Relaxed structures from a DFT study of these cases:
- MoCl5 adsorbed on a full inhibitor layer of acetylacetone (enol) (bound by Hacac → C5H7O2* + ½ H2; 2.5 per nm²) on bare Ru(0001)
- the reaction [C5H7O2]* + MoCl5 → Cl* + [C5H7O2]MoCl4* at a full inhibitor layer of acetylacetone (enol) (bound by Hacac → C5H7O2* + ½ H2; 2.5 per nm²) on bare Ru(0001)
- the reaction MoCl5 → MoCl4* + Cl* at a full inhibitor layer of acetylacetone (enol) (bound by Hacac → C5H7O2* + ½ H2; 2.5 per nm²) on bare Ru(0001)
- the reaction MoCl5 → MoCl5* (between the inhibitors) at a full inhibitor layer of acetylacetone (enol) (bound by Hacac → C5H7O2* + ½ H2; 2.5 per nm²) on bare Ru(0001)
- MoCl5 adsorbed on a full inhibitor layer of acetylacetone (enol) (bound by Hacac → C5H7O2* + ½ H2; 2.5 per nm²), less one molecule per cell, on bare Ru(0001)
- the reaction MoCl5 → MoCl4* + Cl* at a full inhibitor layer of acetylacetone (enol) (bound by Hacac → C5H7O2* + ½ H2; 2.5 per nm²), less one molecule per cell, on bare Ru(0001)

They can include metastable forms and reference structures, such as a clean host or a free molecule. Learned potentials proposed many of the starting structures, and made any amorphous part.

A slab (C20Cl5H28MoO8Ru100, net moment 2 μB), relaxed in r2SCAN+rVV10 with the first 50 atoms held:
162
Lattice="13.485 0 0 -6.7425 11.6784 0 0 0 27.5" pbc="T T F"
Ru 0 1.557 6
Ru 2.697 1.557 6
Ru 5.394 1.557 6
Ru 8.091 1.557 6
Ru 10.788 1.557 6
Ru -1.349 3.893 6
Ru 1.348 3.893 6
Ru 4.045 3.893 6
Ru 6.742 3.893 6
Ru 9.439 3.893 6
Ru -2.697 6.229 6
Ru 0 6.229 6
Ru 2.697 6.229 6
Ru 5.394 6.229 6
Ru 8.091 6.229 6
Ru -4.046 8.564 6
Ru -1.349 8.564 6
Ru 1.348 8.564 6
Ru 4.045 8.564 6
Ru 6.742 8.564 6
Ru -5.394 10.9 6
Ru -2.697 10.9 6
Ru 0 10.9 6
Ru 2.697 10.9 6
Ru 5.394 10.9 6
Ru 1.348 0.779 8.126
Ru 4.045 0.779 8.126
Ru 6.742 0.779 8.126
Ru 9.439 0.779 8.126
Ru 12.136 0.779 8.126
Ru 0 3.114 8.126
Ru 2.697 3.114 8.126
Ru 5.394 3.114 8.126
Ru 8.091 3.114 8.126
Ru 10.788 3.114 8.126
Ru -1.349 5.45 8.126
Ru 1.348 5.45 8.126
Ru 4.045 5.45 8.126
Ru 6.742 5.45 8.126
Ru 9.439 5.45 8.126
Ru -2.697 7.786 8.126
Ru 0 7.786 8.126
Ru 2.697 7.786 8.126
Ru 5.394 7.786 8.126
Ru 8.091 7.786 8.126
Ru -4.046 10.121 8.126
Ru -1.349 10.121 8.126
Ru 1.348 10.121 8.126
Ru 4.045 10.121 8.126
Ru 6.742 10.121 8.126
Ru 5.39 1.56 10.242
Ru 1.353 3.893 10.238
Ru 4.041 3.894 10.24
Ru -2.706 6.226 10.25
Ru 2.709 6.224 10.241
Ru 5.396 6.23 10.24
Ru -1.352 8.566 10.25
Ru 1.351 8.573 10.243
Ru 0.013 10.913 10.237
Ru 2.718 10.904 10.227
Ru -0.002 1.549 10.255
Ru 2.689 1.544 10.254
Ru 8.103 1.554 10.258
Ru 10.789 1.552 10.256
Ru -1.345 3.894 10.253
Ru 6.749 3.897 10.257
Ru 9.441 3.897 10.257
Ru 0.009 6.22 10.255
Ru 8.091 6.237 10.263
Ru -4.05 8.555 10.254
Ru 4.046 8.559 10.271
Ru 6.743 8.567 10.284
Ru -5.402 10.902 10.266
Ru -2.702 10.906 10.254
Ru 5.386 10.903 10.261
Ru 1.337 0.798 12.334
Ru 4.025 0.826 12.315
Ru 6.699 0.788 12.283
Ru 12.137 0.775 12.289
Ru -0.011 3.109 12.271
Ru 2.697 3.119 12.262
Ru 5.394 3.115 12.256
Ru 8.093 3.111 12.318
Ru 10.838 3.102 12.284
Ru -1.331 5.432 12.273
Ru 6.743 5.426 12.283
Ru 1.304 5.457 12.345
Ru -2.654 7.774 12.291
Ru -0.009 7.787 12.254
Ru 2.671 7.808 12.298
Ru 5.369 7.767 12.329
Ru -4.023 10.121 12.288
Ru -1.337 10.131 12.263
Ru 1.309 10.108 12.298
Ru 4.058 10.13 12.294
Ru 6.692 10.141 12.329
Ru 9.487 0.798 12.447
Ru 4.084 5.382 12.426
Ru 9.477 5.426 12.352
Ru 8.076 7.796 12.389
H 6.656 10.602 14.308
O 6.752 0.681 14.371
C 4.794 5.842 14.438
C 2.304 6.286 14.432
O 2.538 7.589 14.367
O -2.766 7.726 14.401
C 8.232 9.038 14.441
O -4.087 9.791 14.445
C 0.748 10.097 14.399
C 1.017 11.499 14.423
O 1.467 1.015 14.452
C 3.851 1.051 14.476
C 9.368 1.742 14.48
O 8.28 2.651 14.492
C 3.448 5.396 14.516
C 9.771 5.546 14.521
C 0.974 5.785 14.498
C -3.861 6.964 14.457
O 5.074 7.233 14.494
H -3.341 9.071 14.536
C 9.097 0.352 14.56
H 7.475 2.038 14.583
H 11.045 3.143 14.619
H 6.85 5.109 14.578
C 8.339 7.628 14.553
H -2.776 11.649 14.618
H 4.197 7.666 14.704
H -0.279 9.844 14.687
H 0.219 6.519 14.776
H 1.483 9.436 14.846
H 3.266 4.415 14.94
H 0.83 4.808 14.946
H -2.724 5.243 14.854
C 2.563 1.464 14.99
H 4.678 1.558 14.967
H 8.967 4.982 14.984
H 7.507 7.099 14.996
C 7.055 9.775 14.961
H 3.101 11.382 15.003
H 5.605 3.984 15.119
C 5.876 5.042 15.094
C 10.579 2.299 15.152
H 6.245 9.095 15.201
H 11.333 1.521 15.255
H 0.353 1.855 15.259
H 7.353 10.336 15.853
O 0.113 2.5 15.988
C 2.46 2.344 16.102
H 10.305 2.665 16.149
H 6.017 5.403 16.121
Cl 4.051 9.628 16.41
H 3.364 2.635 16.619
C 1.258 2.828 16.569
Cl 0.379 7.872 17.203
H 0.763 4.728 17.366
Cl 3.424 6.626 17.558
C 1.125 3.755 17.713
Mo 2.382 8.796 17.777
Cl 1.396 10.96 17.755
H 2.076 3.916 18.213
H 0.386 3.366 18.416
Cl 2.786 8.858 19.973

A slab (C20Cl5H28MoO8Ru100, net moment 2 μB), relaxed in r2SCAN+rVV10 with the first 50 atoms held:
162
Lattice="13.485 0 0 -6.7425 11.6784 0 0 0 27.5" pbc="T T F"
Ru 0 1.557 6
Ru 2.697 1.557 6
Ru 5.394 1.557 6
Ru 8.091 1.557 6
Ru 10.788 1.557 6
Ru -1.349 3.893 6
Ru 1.348 3.893 6
Ru 4.045 3.893 6
Ru 6.742 3.893 6
Ru 9.439 3.893 6
Ru -2.697 6.229 6
Ru 0 6.229 6
Ru 2.697 6.229 6
Ru 5.394 6.229 6
Ru 8.091 6.229 6
Ru -4.046 8.564 6
Ru -1.349 8.564 6
Ru 1.348 8.564 6
Ru 4.045 8.564 6
Ru 6.742 8.564 6
Ru -5.394 10.9 6
Ru -2.697 10.9 6
Ru 0 10.9 6
Ru 2.697 10.9 6
Ru 5.394 10.9 6
Ru 1.348 0.779 8.126
Ru 4.045 0.779 8.126
Ru 6.742 0.779 8.126
Ru 9.439 0.779 8.126
Ru 12.136 0.779 8.126
Ru 0 3.114 8.126
Ru 2.697 3.114 8.126
Ru 5.394 3.114 8.126
Ru 8.091 3.114 8.126
Ru 10.788 3.114 8.126
Ru -1.349 5.45 8.126
Ru 1.348 5.45 8.126
Ru 4.045 5.45 8.126
Ru 6.742 5.45 8.126
Ru 9.439 5.45 8.126
Ru -2.697 7.786 8.126
Ru 0 7.786 8.126
Ru 2.697 7.786 8.126
Ru 5.394 7.786 8.126
Ru 8.091 7.786 8.126
Ru -4.046 10.121 8.126
Ru -1.349 10.121 8.126
Ru 1.348 10.121 8.126
Ru 4.045 10.121 8.126
Ru 6.742 10.121 8.126
Ru 2.681 1.552 10.241
Ru 5.396 1.562 10.234
Ru 1.357 3.892 10.24
Ru 4.033 3.9 10.249
Ru 2.709 6.222 10.242
Ru 5.398 6.23 10.241
Ru 1.351 8.573 10.243
Ru -2.699 10.887 10.245
Ru 0.013 10.91 10.234
Ru 2.719 10.904 10.226
Ru 10.786 1.55 10.256
Ru -0.002 1.55 10.253
Ru 8.103 1.554 10.259
Ru -1.345 3.891 10.257
Ru 6.751 3.897 10.258
Ru 9.443 3.897 10.26
Ru -2.706 6.225 10.251
Ru 0.01 6.216 10.255
Ru 8.093 6.238 10.265
Ru -4.051 8.556 10.254
Ru -1.348 8.565 10.252
Ru 4.046 8.561 10.267
Ru 6.744 8.567 10.281
Ru -5.401 10.904 10.27
Ru 5.385 10.901 10.259
Ru 5.402 3.122 12.249
Ru 1.309 0.799 12.337
Ru 4.033 0.791 12.266
Ru 6.695 0.792 12.273
Ru 12.13 0.773 12.288
Ru 2.74 3.049 12.324
Ru -0.012 3.106 12.274
Ru 8.094 3.114 12.32
Ru 10.842 3.1 12.287
Ru -1.33 5.432 12.275
Ru 6.747 5.429 12.284
Ru 1.311 5.452 12.34
Ru -2.653 7.777 12.291
Ru -0.001 7.774 12.254
Ru 2.671 7.812 12.293
Ru 5.371 7.776 12.322
Ru -4.019 10.123 12.293
Ru -1.332 10.131 12.267
Ru 1.3 10.112 12.295
Ru 4.056 10.135 12.293
Ru 6.694 10.142 12.328
Ru 4.088 5.4 12.423
Ru 9.479 5.429 12.354
Ru 8.081 7.797 12.384
Ru 9.474 0.801 12.457
H 3.974 0.839 14.146
C 3.598 1.935 14.164
H 6.666 10.621 14.302
O 6.668 0.71 14.371
C 4.821 5.912 14.44
C 2.323 6.32 14.431
O 2.529 7.626 14.363
O -2.751 7.74 14.4
C 0.628 10.111 14.37
C 0.919 11.511 14.42
O 1.398 1.095 14.459
C 9.308 1.724 14.49
O 8.237 2.653 14.491
C 3.483 5.454 14.515
C 9.767 5.567 14.523
C 1.006 5.781 14.499
C -3.85 6.987 14.459
O 5.081 7.304 14.48
C -5.225 9.077 14.459
H -3.317 9.116 14.546
O -4.062 9.829 14.459
C 9.01 0.338 14.562
H 7.42 2.058 14.58
H 6.882 5.189 14.569
C 8.356 7.665 14.554
H -0.412 9.876 14.635
H 4.375 2.48 14.705
H 10.989 3.106 14.653
H 4.201 7.732 14.69
H 0.234 6.495 14.78
H 1.335 9.43 14.835
C 2.342 1.882 14.889
H 3.31 4.474 14.932
H -2.731 5.252 14.856
H 0.905 4.807 14.966
H 8.958 5.011 14.99
H 7.519 7.145 14.997
C 7.078 9.813 14.971
H 2.998 11.354 15.01
C 5.919 5.142 15.107
C 10.518 2.259 15.176
H 5.66 4.087 15.19
H 6.276 9.132 15.229
H 11.261 1.472 15.267
H 0.185 1.545 15.483
H 7.379 10.394 15.849
C 2.148 2.644 16.073
H 6.078 5.549 16.113
H 10.246 2.608 16.179
O -0.128 2.084 16.262
Cl 4.015 9.611 16.42
H 2.981 3.187 16.496
C 0.931 2.747 16.701
Cl 0.311 7.893 17.175
H -0.115 4.328 17.627
Cl 3.328 6.591 17.554
Cl 1.365 10.96 17.746
Mo 2.323 8.785 17.766
C 0.677 3.615 17.871
H 1.566 4.17 18.161
H 0.316 3.014 18.709
Cl 2.71 8.832 19.965

A slab (C20H28O8Ru100), relaxed in r2SCAN+rVV10 with the first 50 atoms held:
156
Lattice="13.485 0 0 -6.7425 11.6784 0 0 0 27.5" pbc="T T F"
Ru 0 1.557 6
Ru 2.697 1.557 6
Ru 5.394 1.557 6
Ru 8.091 1.557 6
Ru 10.788 1.557 6
Ru -1.349 3.893 6
Ru 1.348 3.893 6
Ru 4.045 3.893 6
Ru 6.742 3.893 6
Ru 9.439 3.893 6
Ru -2.697 6.229 6
Ru 0 6.229 6
Ru 2.697 6.229 6
Ru 5.394 6.229 6
Ru 8.091 6.229 6
Ru -4.046 8.564 6
Ru -1.349 8.564 6
Ru 1.348 8.564 6
Ru 4.045 8.564 6
Ru 6.742 8.564 6
Ru -5.394 10.9 6
Ru -2.697 10.9 6
Ru 0 10.9 6
Ru 2.697 10.9 6
Ru 5.394 10.9 6
Ru 1.348 0.779 8.126
Ru 4.045 0.779 8.126
Ru 6.742 0.779 8.126
Ru 9.439 0.779 8.126
Ru 12.136 0.779 8.126
Ru 0 3.114 8.126
Ru 2.697 3.114 8.126
Ru 5.394 3.114 8.126
Ru 8.091 3.114 8.126
Ru 10.788 3.114 8.126
Ru -1.349 5.45 8.126
Ru 1.348 5.45 8.126
Ru 4.045 5.45 8.126
Ru 6.742 5.45 8.126
Ru 9.439 5.45 8.126
Ru -2.697 7.786 8.126
Ru 0 7.786 8.126
Ru 2.697 7.786 8.126
Ru 5.394 7.786 8.126
Ru 8.091 7.786 8.126
Ru -4.046 10.121 8.126
Ru -1.349 10.121 8.126
Ru 1.348 10.121 8.126
Ru 4.045 10.121 8.126
Ru 6.742 10.121 8.126
Ru 0 1.553 10.249
Ru 2.682 1.555 10.239
Ru 5.399 1.561 10.237
Ru 1.358 3.896 10.247
Ru 2.709 6.219 10.247
Ru 5.397 6.226 10.239
Ru 1.352 8.573 10.247
Ru -2.699 10.889 10.242
Ru 0.013 10.911 10.238
Ru 2.715 10.903 10.226
Ru 8.103 1.552 10.261
Ru 10.784 1.55 10.254
Ru -1.343 3.892 10.253
Ru 4.033 3.899 10.251
Ru 6.751 3.897 10.257
Ru 9.441 3.898 10.257
Ru -2.706 6.227 10.251
Ru 0.011 6.216 10.259
Ru 8.094 6.241 10.263
Ru -4.051 8.554 10.256
Ru -1.348 8.565 10.25
Ru 4.044 8.558 10.269
Ru 6.744 8.564 10.28
Ru -5.401 10.903 10.261
Ru 5.381 10.901 10.251
Ru 5.412 3.122 12.249
Ru 1.31 0.785 12.325
Ru 4.04 0.79 12.272
Ru 6.702 0.784 12.284
Ru 12.137 0.773 12.282
Ru 2.731 3.045 12.332
Ru -0.012 3.106 12.272
Ru 8.092 3.115 12.319
Ru 10.845 3.104 12.278
Ru -1.328 5.429 12.273
Ru 6.75 5.429 12.279
Ru -2.65 7.778 12.297
Ru -0.006 7.779 12.254
Ru 2.674 7.81 12.3
Ru 5.375 7.776 12.322
Ru -4.024 10.12 12.289
Ru -1.345 10.133 12.26
Ru 1.305 10.105 12.313
Ru 4.062 10.134 12.287
Ru 6.684 10.139 12.31
Ru 9.48 5.426 12.354
Ru 1.309 5.458 12.364
Ru 8.072 7.813 12.409
Ru 9.488 0.807 12.475
Ru 4.097 5.39 12.453
H 4.001 0.837 14.13
C 3.577 1.922 14.172
O 6.731 0.667 14.391
O 1.429 0.963 14.446
C 4.834 5.884 14.439
O 2.574 7.603 14.404
O -2.762 7.74 14.416
C 8.219 9.043 14.449
C 0.737 10.078 14.435
H 6.67 10.61 14.394
C 1.001 11.48 14.438
C 9.358 1.735 14.465
O 8.261 2.641 14.506
C 3.491 5.415 14.534
C 9.779 5.556 14.522
C 1.013 5.782 14.543
C 2.338 6.289 14.454
C -3.856 6.975 14.465
O 5.057 7.29 14.511
H -3.354 9.11 14.54
O -4.103 9.815 14.459
C 9.084 0.336 14.57
H 7.459 2.021 14.572
H 10.988 3.172 14.639
H 6.897 5.16 14.568
C 8.344 7.634 14.569
H 4.112 7.663 14.583
H 4.329 2.49 14.723
H -0.3 9.824 14.68
H -2.711 5.255 14.845
H 0.248 6.507 14.817
C 2.327 1.799 14.882
H 3.318 4.427 14.932
H 1.468 9.415 14.887
H 0.891 4.798 14.986
H 8.981 4.986 14.99
H 7.517 7.098 15.01
C 7.05 9.773 15.023
H 3.099 11.367 14.998
C 5.938 5.121 15.11
H 11.337 1.551 15.229
C 10.556 2.303 15.156
H 5.679 4.065 15.193
H 6.232 9.089 15.227
H 0.284 1.141 15.524
H 7.373 10.273 15.944
C 2.071 2.5 16.101
H 6.115 5.526 16.115
H 10.276 2.636 16.164
O -0.064 1.544 16.378
H 2.837 3.139 16.515
C 0.897 2.362 16.789
H -0.279 3.752 17.865
C 0.574 3.09 18.04
H 1.417 3.684 18.385
H 0.278 2.383 18.817

A slab (C20Cl5H28MoO8Ru100, net moment 0.3 μB), relaxed in r2SCAN+rVV10 with the first 50 atoms held:
162
Lattice="13.485 0 0 -6.7425 11.6784 0 0 0 27.5" pbc="T T F"
Ru 0 1.557 6
Ru 2.697 1.557 6
Ru 5.394 1.557 6
Ru 8.091 1.557 6
Ru 10.788 1.557 6
Ru -1.349 3.893 6
Ru 1.348 3.893 6
Ru 4.045 3.893 6
Ru 6.742 3.893 6
Ru 9.439 3.893 6
Ru -2.697 6.229 6
Ru 0 6.229 6
Ru 2.697 6.229 6
Ru 5.394 6.229 6
Ru 8.091 6.229 6
Ru -4.046 8.564 6
Ru -1.349 8.564 6
Ru 1.348 8.564 6
Ru 4.045 8.564 6
Ru 6.742 8.564 6
Ru -5.394 10.9 6
Ru -2.697 10.9 6
Ru 0 10.9 6
Ru 2.697 10.9 6
Ru 5.394 10.9 6
Ru 1.348 0.779 8.126
Ru 4.045 0.779 8.126
Ru 6.742 0.779 8.126
Ru 9.439 0.779 8.126
Ru 12.136 0.779 8.126
Ru 0 3.114 8.126
Ru 2.697 3.114 8.126
Ru 5.394 3.114 8.126
Ru 8.091 3.114 8.126
Ru 10.788 3.114 8.126
Ru -1.349 5.45 8.126
Ru 1.348 5.45 8.126
Ru 4.045 5.45 8.126
Ru 6.742 5.45 8.126
Ru 9.439 5.45 8.126
Ru -2.697 7.786 8.126
Ru 0 7.786 8.126
Ru 2.697 7.786 8.126
Ru 5.394 7.786 8.126
Ru 8.091 7.786 8.126
Ru -4.046 10.121 8.126
Ru -1.349 10.121 8.126
Ru 1.348 10.121 8.126
Ru 4.045 10.121 8.126
Ru 6.742 10.121 8.126
Ru 2.694 1.559 10.243
Ru 5.381 1.569 10.235
Ru 1.352 3.892 10.24
Ru 9.45 3.897 10.245
Ru -2.708 6.238 10.246
Ru -0.001 6.238 10.235
Ru 2.701 6.231 10.243
Ru 5.395 6.215 10.215
Ru 6.74 8.568 10.24
Ru -5.377 10.916 10.201
Ru 0.005 10.911 10.243
Ru 2.701 10.918 10.242
Ru 10.781 1.546 10.29
Ru -0.011 1.551 10.271
Ru 8.098 1.562 10.258
Ru -1.358 3.882 10.258
Ru 4.033 3.895 10.25
Ru 6.747 3.899 10.256
Ru 8.093 6.217 10.266
Ru -4.038 8.567 10.254
Ru -1.336 8.562 10.277
Ru 1.347 8.568 10.268
Ru 4.052 8.573 10.272
Ru -2.703 10.903 10.27
Ru 5.372 10.909 10.257
Ru 1.355 0.789 12.306
Ru 4.016 0.794 12.334
Ru 6.679 0.825 12.273
Ru 0.004 3.112 12.283
Ru 2.731 3.136 12.276
Ru 5.336 3.143 12.269
Ru 8.087 3.145 12.289
Ru 10.805 3.111 12.306
Ru -1.343 5.419 12.269
Ru 1.328 5.419 12.325
Ru 4.037 5.428 12.281
Ru 6.697 5.444 12.306
Ru 9.451 5.47 12.335
Ru -2.684 7.779 12.323
Ru 0.035 7.757 12.346
Ru 2.718 7.788 12.298
Ru 5.397 7.753 12.339
Ru 8.12 7.795 12.274
Ru -4.072 10.096 12.299
Ru -1.349 10.133 12.285
Ru 1.265 10.138 12.306
Ru 6.717 10.141 12.257
Ru 12.145 0.756 12.363
Ru 4.063 10.05 12.382
Ru 9.428 0.838 12.454
C 0.003 4.978 14.049
H -1.094 5.281 14.168
C 7.701 0.019 14.433
O 6.709 0.901 14.367
O 1.494 1.054 14.419
O 8.195 2.82 14.44
O 0.341 7.304 14.44
O -2.625 7.654 14.439
Mo 5.844 9.178 14.434
C 0.59 10.31 14.379
C 3.804 0.546 14.485
C 9.294 1.938 14.47
H 7.386 2.186 14.524
H 10.844 3.473 14.513
C 9.354 5.815 14.478
H 8.457 6.448 14.515
Cl 5.785 6.594 14.482
Cl 3.429 8.996 14.515
Cl -5.135 9.196 14.464
H -3.123 11.142 14.546
C 9.039 0.541 14.598
H 0.129 4.02 14.569
C 0.784 6.079 14.608
H -0.483 10.179 14.584
Cl 5.591 11.606 14.699
H 1.195 9.61 14.936
H 4.716 0.794 15.016
C 2.636 1.217 15
H 3.057 11.587 15.035
C 10.465 2.618 15.109
H 9.134 4.919 15.054
C -3.072 6.618 15.065
H 11.28 1.937 15.311
H 0.475 1.763 15.445
H 2.342 4.851 15.473
C 1.856 5.817 15.528
H -1.712 8.354 15.557
H 0.934 7.956 16.025
H 10.126 3.062 16.052
C 2.681 2.016 16.183
O 0.343 2.34 16.256
C -2.557 6.345 16.365
C 2.246 6.689 16.498
O -1.35 8.366 16.493
H 3.633 2.159 16.672
O 1.624 7.853 16.718
C 1.55 2.522 16.771
Cl 6.032 9.085 16.826
H -2.898 5.459 16.881
C -1.743 7.226 17.033
H 3.838 5.481 17.234
H 4.125 7.233 17.299
C 3.374 6.446 17.427
H 1.099 4.276 17.858
C 1.544 3.294 18.037
H 2.548 3.42 18.435
C -1.248 7.013 18.415
H -0.157 7.074 18.419
H 3.035 6.494 18.465
H 0.922 2.78 18.774
H -1.573 6.054 18.812
H -1.612 7.815 19.061

A slab (C20Cl5H28MoO8Ru100), relaxed in r2SCAN+rVV10 with the first 50 atoms held:
162
Lattice="13.485 0 0 -6.7425 11.6784 0 0 0 27.5" pbc="T T F"
Ru 0 1.557 6
Ru 2.697 1.557 6
Ru 5.394 1.557 6
Ru 8.091 1.557 6
Ru 10.788 1.557 6
Ru -1.349 3.893 6
Ru 1.348 3.893 6
Ru 4.045 3.893 6
Ru 6.742 3.893 6
Ru 9.439 3.893 6
Ru -2.697 6.229 6
Ru 0 6.229 6
Ru 2.697 6.229 6
Ru 5.394 6.229 6
Ru 8.091 6.229 6
Ru -4.046 8.564 6
Ru -1.349 8.564 6
Ru 1.348 8.564 6
Ru 4.045 8.564 6
Ru 6.742 8.564 6
Ru -5.394 10.9 6
Ru -2.697 10.9 6
Ru 0 10.9 6
Ru 2.697 10.9 6
Ru 5.394 10.9 6
Ru 1.348 0.779 8.126
Ru 4.045 0.779 8.126
Ru 6.742 0.779 8.126
Ru 9.439 0.779 8.126
Ru 12.136 0.779 8.126
Ru 0 3.114 8.126
Ru 2.697 3.114 8.126
Ru 5.394 3.114 8.126
Ru 8.091 3.114 8.126
Ru 10.788 3.114 8.126
Ru -1.349 5.45 8.126
Ru 1.348 5.45 8.126
Ru 4.045 5.45 8.126
Ru 6.742 5.45 8.126
Ru 9.439 5.45 8.126
Ru -2.697 7.786 8.126
Ru 0 7.786 8.126
Ru 2.697 7.786 8.126
Ru 5.394 7.786 8.126
Ru 8.091 7.786 8.126
Ru -4.046 10.121 8.126
Ru -1.349 10.121 8.126
Ru 1.348 10.121 8.126
Ru 4.045 10.121 8.126
Ru 6.742 10.121 8.126
Ru 2.688 1.555 10.246
Ru 5.382 1.556 10.247
Ru 1.354 3.895 10.244
Ru 4.032 3.891 10.243
Ru 6.754 3.891 10.247
Ru 9.444 3.898 10.24
Ru -2.709 6.235 10.248
Ru 0.001 6.234 10.242
Ru 5.393 6.225 10.221
Ru 4.044 8.572 10.24
Ru -5.376 10.913 10.206
Ru 0.008 10.906 10.246
Ru 2.699 10.911 10.239
Ru -0.008 1.55 10.258
Ru 10.783 1.546 10.264
Ru 8.095 1.555 10.257
Ru -1.354 3.887 10.251
Ru 2.697 6.232 10.25
Ru 8.091 6.234 10.288
Ru -4.048 8.565 10.266
Ru -1.34 8.563 10.276
Ru 1.349 8.564 10.274
Ru 6.743 8.556 10.251
Ru -2.703 10.898 10.266
Ru 5.374 10.91 10.253
Ru 1.324 0.777 12.324
Ru 4.006 0.799 12.32
Ru 6.687 0.802 12.282
Ru 12.133 0.781 12.301
Ru 0.006 3.101 12.278
Ru 2.687 3.122 12.274
Ru 5.369 3.144 12.269
Ru 8.111 3.126 12.291
Ru 10.809 3.101 12.285
Ru -1.344 5.413 12.267
Ru 1.321 5.427 12.329
Ru 4.053 5.446 12.291
Ru 6.713 5.443 12.298
Ru 9.448 5.464 12.332
Ru -2.689 7.77 12.325
Ru 0.024 7.762 12.346
Ru 2.741 7.792 12.307
Ru 5.375 7.781 12.319
Ru -4.076 10.105 12.309
Ru -1.351 10.127 12.285
Ru 1.279 10.126 12.311
Ru 6.736 10.195 12.281
Ru 8.102 7.783 12.352
Ru 4.053 10.084 12.371
Ru 9.467 0.814 12.458
C 0.006 4.986 14.061
H -1.095 5.267 14.173
Cl 5.367 4.574 14.26
Mo 6.046 9.05 14.318
O 6.752 0.823 14.373
O 1.43 0.927 14.448
C 9.359 1.855 14.448
O 0.3 7.317 14.444
O -2.62 7.597 14.437
C 0.681 10.236 14.403
C 1.008 11.627 14.434
C 3.806 0.831 14.487
H 7.457 2.144 14.549
O 8.271 2.757 14.453
H 10.958 3.345 14.516
C 9.355 5.757 14.467
Cl 3.564 8.781 14.456
Cl -4.964 9.278 14.47
C 9.094 0.462 14.584
H 0.146 4.029 14.579
C 0.763 6.103 14.623
H 8.434 6.362 14.552
H -0.374 10.05 14.638
H -2.915 11.415 14.589
H 1.355 9.565 14.917
C 2.541 1.308 14.992
H 4.661 1.269 14.991
H 9.166 4.844 15.028
H 3.115 11.502 15.016
C 10.576 2.463 15.067
C -3.084 6.571 15.063
H 11.37 1.726 15.154
H 0.323 1.553 15.434
H 2.316 4.902 15.526
C 1.82 5.863 15.564
H -1.747 8.316 15.564
Cl 5.563 10.896 15.743
Cl 6.469 7.362 15.921
H 0.867 8.001 16.038
C 2.473 2.171 16.127
H 10.322 2.836 16.068
O 0.115 2.175 16.197
C -2.595 6.312 16.377
C 2.181 6.744 16.537
O -1.404 8.343 16.507
H 3.397 2.485 16.592
C 1.282 2.555 16.689
O 1.551 7.907 16.737
H -2.948 5.433 16.896
C -1.801 7.206 17.052
H 3.778 5.558 17.306
H 4.023 7.304 17.405
C 3.282 6.507 17.5
H 0.578 4.299 17.656
C 1.166 3.409 17.897
H 2.141 3.714 18.267
C -1.336 7.016 18.448
H 2.905 6.531 18.527
H -0.246 7.091 18.476
H 0.631 2.862 18.676
H -1.657 6.058 18.849
H -1.724 7.822 19.075
